Relaxed structures: GaAs/GaP on AlAs0.8125P0.1875(001)

Each layer is strained to the substrate's lattice, and an alloy is one quasirandom cell.

Bulk GaP, strained in its (001) plane (GaP), relaxed in r2SCAN+rVV10:
{"group": "I-4m2", "cell": {"a": 3.98, "c": 5.26}, "sites": [["Ga", "2a", 0, 0, 0], ["P", "2d", 0, 0.5, 0.75]]}

A superlattice of the two layers (6 As, 12 Ga and 6 P atoms), relaxed in r2SCAN:
24
Lattice="3.9796 0 0 0 3.9796 0 0 0 32.797" pbc="T T T"
Ga 0 0 0.692
As 1.99 0 2.109
Ga 1.99 1.99 3.524
As 0 1.99 4.942
Ga 0 0 6.359
As 1.99 0 7.776
Ga 1.99 1.99 9.194
As 0 1.99 10.611
Ga 0 0 12.028
As 1.99 0 13.445
Ga 1.99 1.99 14.862
As 0 1.99 16.276
Ga 0 0 17.693
P 1.99 0 19.009
Ga 1.99 1.99 20.327
P 0 1.99 21.642
Ga 0 0 22.958
P 1.99 0 24.274
Ga 1.99 1.99 25.59
P 0 1.99 26.905
Ga 0 0 28.221
P 1.99 0 29.537
Ga 1.99 1.99 30.854
P 0 1.99 32.172
